Relaxed structures: Cmcm V2B3(010) on Pm-3m LaZn(110)

9 cells of V2B3(010) on 4 of LaZn(110), with [10-3] along [1-12]; the film is strained by +1.0% and −3.1% in the plane and +0.4% along its normal. The learned potential PET-MAD placed the film on the substrate, for up to three pairs of terminations. DFT then relaxed up to 6 Å on each side of the interface, with the rest of the substrate held and the rest of the film rigid, and the same atoms of each slab alone.

The interface (108 B, 20 La, 72 V and 20 Zn atoms), relaxed in r2SCAN+rVV10:
220
Lattice="7.4728 5.2841 0 -7.4728 5.2841 0 0 0 43.2" pbc="T T F"
La -3.737 5.269 7
La -0.001 5.269 7
La 3.735 5.269 7
La -0.001 10.553 7
Zn -1.864 2.626 7.131
Zn 1.872 2.626 7.131
Zn -1.864 7.91 7.131
Zn 1.872 7.91 7.131
Zn -5.599 5.289 9.509
Zn -1.863 5.289 9.509
Zn 1.873 5.289 9.509
Zn 5.61 5.289 9.509
La -3.735 2.642 9.682
La 0.002 2.642 9.682
La -3.735 7.926 9.682
La 0.002 7.926 9.682
La 0 0 12.235
Zn -1.868 2.642 12.235
Zn 1.868 2.642 12.235
La -3.736 5.284 12.235
La 0 5.284 12.235
La 3.736 5.284 12.235
Zn -1.868 7.926 12.235
Zn 1.868 7.926 12.235
Zn -5.672 5.314 14.69
Zn 1.927 5.349 14.731
Zn 5.74 5.334 14.682
Zn -1.911 5.378 14.751
La -3.699 2.648 14.908
La 0.042 2.736 14.971
La 3.753 2.696 15.041
La -0.047 7.931 15.223
La -3.947 4.791 17.236
La 0.05 5.219 17.192
La 4.062 5.684 17.24
La 0.2 0.297 17.469
Zn 2.448 3.175 17.939
Zn -2.328 7.273 17.899
Zn -1.625 2.823 17.999
Zn 1.73 7.676 17.989
V 0.465 3.134 19.637
V -2.016 4.951 19.648
V 2.142 5.495 19.639
V -0.34 7.327 19.625
V 4.641 3.776 19.668
V 6.286 6.101 19.723
V -4.506 6.664 19.679
V 3.8 7.863 19.657
V 1.327 9.611 19.734
B -4.07 4.623 20.238
B 0.063 5.225 20.206
B 4.203 5.815 20.228
B 0.9 1.101 20.265
B -1.61 2.885 20.3
B 2.554 3.45 20.274
B -2.422 6.993 20.274
B 1.74 7.556 20.296
B -0.762 9.338 20.286
B 1.726 2.276 21.209
B -0.761 4.061 21.196
B 3.384 4.638 21.204
B -3.249 5.803 21.211
B 0.889 6.383 21.192
B 5.03 6.981 21.217
B -1.595 8.163 21.211
B 2.574 8.741 21.222
B 0.072 10.504 21.241
V -0.344 1.992 22.111
V -2.839 3.758 22.109
V 1.304 4.34 22.095
V 5.458 4.928 22.123
V -5.323 5.513 22.127
V -1.171 6.102 22.098
V 2.973 6.681 22.107
V -3.669 7.862 22.1
V 0.478 8.444 22.118
B 1.728 2.286 22.948
B -0.762 4.048 22.942
B 3.386 4.633 22.945
B -3.251 5.806 22.949
B 0.897 6.391 22.941
B -1.594 8.154 22.95
B 5.045 6.984 22.952
B 2.563 8.739 22.955
B 0.068 10.504 22.963
B 0.9 1.113 23.836
B -1.592 2.874 23.83
B 2.557 3.459 23.83
B -4.081 4.632 23.836
B 0.067 5.22 23.831
B 4.217 5.806 23.834
B -2.422 6.981 23.832
B 1.728 7.564 23.831
B -0.765 9.327 23.836
V 0.483 3.164 24.689
V 4.635 3.752 24.689
V -2.008 4.926 24.689
V 2.144 5.513 24.689
V 6.295 6.1 24.689
V -4.499 6.687 24.689
V -0.347 7.274 24.689
V 3.804 7.861 24.689
V 1.313 9.623 24.689
B 0.898 1.109 25.556
B -1.593 2.871 25.556
B 2.559 3.458 25.556
B -4.084 4.632 25.556
B 0.068 5.219 25.556
B 4.219 5.806 25.556
B -2.423 6.98 25.556
B 1.728 7.568 25.556
B -0.763 9.329 25.556
B 1.727 2.284 26.508
B -0.763 4.045 26.508
B 3.388 4.633 26.508
B -3.254 5.807 26.508
B 0.897 6.394 26.508
B 5.049 6.981 26.508
B -1.594 8.155 26.508
B 2.558 8.742 26.508
B 0.067 10.504 26.508
V -0.348 1.99 27.162
V -2.838 3.752 27.162
V 1.313 4.339 27.162
V 5.465 4.926 27.162
V -5.329 5.513 27.162
V -1.178 6.1 27.162
V 2.974 6.687 27.162
V -3.669 7.862 27.162
V 0.483 8.449 27.162
V 1.727 2.284 28.82
V -0.764 4.045 28.82
V 3.388 4.632 28.82
V -3.255 5.806 28.82
V 0.897 6.394 28.82
V 5.049 6.981 28.82
V -1.594 8.155 28.82
V 2.558 8.742 28.82
V 0.067 10.503 28.82
B -0.348 1.99 29.474
B -2.839 3.751 29.474
B 1.312 4.338 29.474
B 5.464 4.926 29.474
B -5.33 5.513 29.474
B -1.179 6.1 29.474
B 2.973 6.687 29.474
B -3.669 7.861 29.474
B 0.482 8.448 29.474
B 0.482 3.164 30.425
B 4.634 3.751 30.425
B -2.009 4.926 30.425
B 2.143 5.513 30.425
B 6.294 6.1 30.425
B -4.5 6.687 30.425
B -0.348 7.274 30.425
B 3.803 7.861 30.425
B 1.313 9.623 30.425
V 0.897 1.109 31.293
V -1.593 2.871 31.293
V 2.558 3.458 31.293
V -4.084 4.632 31.293
V 0.067 5.219 31.293
V 4.219 5.806 31.293
V -2.424 6.98 31.293
V 1.728 7.567 31.293
V -0.763 9.329 31.293
B 0.483 3.165 32.149
B 4.634 3.752 32.149
B -2.008 4.926 32.149
B 2.143 5.513 32.149
B 6.295 6.1 32.149
B -4.499 6.687 32.149
B -0.348 7.274 32.149
B 3.804 7.862 32.149
B 1.313 9.623 32.149
B -0.347 1.99 33.024
B -2.838 3.751 33.024
B 1.313 4.339 33.024
B 5.465 4.926 33.024
B -5.329 5.513 33.024
B -1.178 6.1 33.024
B 2.974 6.687 33.024
B -3.669 7.861 33.024
B 0.483 8.448 33.024
V 1.729 2.284 33.839
V -0.762 4.046 33.839
V 3.389 4.633 33.839
V -3.253 5.807 33.839
V 0.898 6.394 33.839
V 5.05 6.981 33.839
V -1.593 8.155 33.839
V 2.559 8.742 33.839
V 0.068 10.504 33.839
B -0.347 1.99 34.754
B -2.838 3.752 34.754
B 1.313 4.339 34.754
B 5.465 4.926 34.754
B -5.329 5.513 34.754
B -1.178 6.1 34.754
B 2.974 6.687 34.754
B -3.669 7.862 34.754
B 0.483 8.449 34.754
B 0.483 3.165 35.743
B 4.634 3.752 35.743
B -2.008 4.926 35.743
B 2.143 5.513 35.743
B 6.295 6.101 35.743
B -4.499 6.688 35.743
B -0.348 7.275 35.743
B 3.804 7.862 35.743
B 1.313 9.623 35.743
V 0.897 1.111 36.242
V -1.594 2.873 36.242
V 2.558 3.46 36.242
V -4.085 4.634 36.242
V 0.067 5.221 36.242
V 4.218 5.808 36.242
V -2.424 6.983 36.242
V 1.727 7.57 36.242
V -0.763 9.331 36.242

The strained slab of Cmcm V2B3(010) alone (108 B and 72 V atoms), relaxed in r2SCAN+rVV10:
180
Lattice="7.4728 5.2841 0 -7.4728 5.2841 0 0 0 30.24" pbc="T T F"
V 0.523 3.136 6.82
V 4.674 3.723 6.82
V -1.968 4.897 6.82
V 2.184 5.484 6.82
V 6.335 6.072 6.82
V -4.459 6.659 6.82
V -0.307 7.246 6.82
V 3.844 7.833 6.82
V 1.353 9.594 6.82
B 0.938 1.081 7.38
B -1.553 2.842 7.38
B 2.599 3.429 7.38
B -4.044 4.604 7.38
B 0.108 5.191 7.38
B 4.259 5.778 7.38
B -2.383 6.952 7.38
B 1.768 7.539 7.38
B -0.723 9.301 7.38
B 1.768 2.255 8.33
B -0.722 4.017 8.33
B 3.429 4.604 8.33
B -3.214 5.778 8.33
B 0.938 6.365 8.33
B 5.09 6.952 8.33
B -1.553 8.126 8.33
B 2.599 8.713 8.33
B 0.108 10.475 8.33
V -0.307 1.962 9.238
V -2.798 3.723 9.238
V 1.353 4.31 9.238
V 5.505 4.897 9.238
V -5.289 5.484 9.238
V -1.137 6.071 9.238
V 3.014 6.659 9.238
V -3.628 7.833 9.238
V 0.523 8.42 9.238
B 1.769 2.255 10.077
B -0.722 4.016 10.077
B 3.429 4.604 10.077
B -3.213 5.778 10.077
B 0.938 6.365 10.077
B 5.09 6.952 10.077
B -1.553 8.126 10.077
B 2.599 8.713 10.077
B 0.108 10.475 10.077
B 0.938 1.081 10.957
B -1.553 2.842 10.957
B 2.599 3.429 10.957
B -4.044 4.604 10.957
B 0.108 5.191 10.957
B 4.259 5.778 10.957
B -2.383 6.952 10.957
B 1.769 7.539 10.957
B -0.722 9.3 10.957
V 0.523 3.136 11.815
V 4.675 3.723 11.815
V -1.968 4.897 11.815
V 2.184 5.484 11.815
V 6.335 6.071 11.815
V -4.459 6.659 11.815
V -0.307 7.246 11.815
V 3.844 7.833 11.815
V 1.353 9.594 11.815
B 0.938 1.081 12.683
B -1.553 2.842 12.683
B 2.599 3.429 12.683
B -4.044 4.603 12.683
B 0.108 5.191 12.683
B 4.259 5.778 12.683
B -2.383 6.952 12.683
B 1.768 7.539 12.683
B -0.723 9.3 12.683
B 1.767 2.255 13.634
B -0.723 4.017 13.634
B 3.428 4.604 13.634
B -3.214 5.778 13.634
B 0.937 6.365 13.634
B 5.089 6.952 13.634
B -1.554 8.127 13.634
B 2.598 8.714 13.634
B 0.107 10.475 13.634
V -0.307 1.962 14.288
V -2.798 3.723 14.288
V 1.353 4.31 14.288
V 5.505 4.897 14.288
V -5.289 5.484 14.288
V -1.138 6.072 14.288
V 3.014 6.659 14.288
V -3.629 7.833 14.288
V 0.523 8.42 14.288
V 1.767 2.255 15.946
V -0.724 4.016 15.946
V 3.428 4.604 15.946
V -3.214 5.778 15.946
V 0.937 6.365 15.946
V 5.089 6.952 15.946
V -1.554 8.126 15.946
V 2.598 8.713 15.946
V 0.107 10.475 15.946
B -0.308 1.961 16.6
B -2.799 3.723 16.6
B 1.352 4.31 16.6
B 5.504 4.897 16.6
B -5.29 5.484 16.6
B -1.138 6.071 16.6
B 3.013 6.658 16.6
B -3.629 7.832 16.6
B 0.522 8.42 16.6
B 0.522 3.136 17.552
B 4.674 3.723 17.552
B -1.969 4.897 17.552
B 2.183 5.484 17.552
B 6.334 6.071 17.552
B -4.46 6.658 17.552
B -0.308 7.245 17.552
B 3.843 7.832 17.552
B 1.352 9.594 17.552
V 0.938 1.081 18.419
V -1.553 2.842 18.419
V 2.598 3.429 18.419
V -4.044 4.603 18.419
V 0.107 5.19 18.419
V 4.259 5.778 18.419
V -2.384 6.952 18.419
V 1.768 7.539 18.419
V -0.723 9.3 18.419
B 0.522 3.136 19.275
B 4.674 3.723 19.275
B -1.968 4.897 19.275
B 2.183 5.484 19.275
B 6.335 6.072 19.275
B -4.459 6.659 19.275
B -0.308 7.246 19.275
B 3.844 7.833 19.275
B 1.353 9.594 19.275
B -0.308 1.962 20.15
B -2.799 3.723 20.15
B 1.353 4.31 20.15
B 5.505 4.897 20.15
B -5.289 5.484 20.15
B -1.138 6.071 20.15
B 3.014 6.658 20.15
B -3.629 7.833 20.15
B 0.523 8.42 20.15
V 1.769 2.256 20.965
V -0.722 4.017 20.965
V 3.429 4.604 20.965
V -3.213 5.778 20.965
V 0.938 6.365 20.965
V 5.09 6.952 20.965
V -1.553 8.127 20.965
V 2.599 8.714 20.965
V 0.108 10.475 20.965
B -0.308 1.962 21.881
B -2.798 3.723 21.881
B 1.353 4.31 21.881
B 5.505 4.897 21.881
B -5.289 5.485 21.881
B -1.138 6.072 21.881
B 3.014 6.659 21.881
B -3.629 7.833 21.881
B 0.523 8.42 21.881
B 0.523 3.136 22.869
B 4.674 3.724 22.869
B -1.968 4.898 22.869
B 2.183 5.485 22.869
B 6.335 6.072 22.869
B -4.459 6.659 22.869
B -0.308 7.246 22.869
B 3.844 7.833 22.869
B 1.353 9.595 22.869
V 0.937 1.083 23.368
V -1.554 2.844 23.368
V 2.598 3.431 23.368
V -4.045 4.606 23.368
V 0.107 5.193 23.368
V 4.258 5.78 23.368
V -2.384 6.954 23.368
V 1.767 7.541 23.368
V -0.723 9.303 23.368
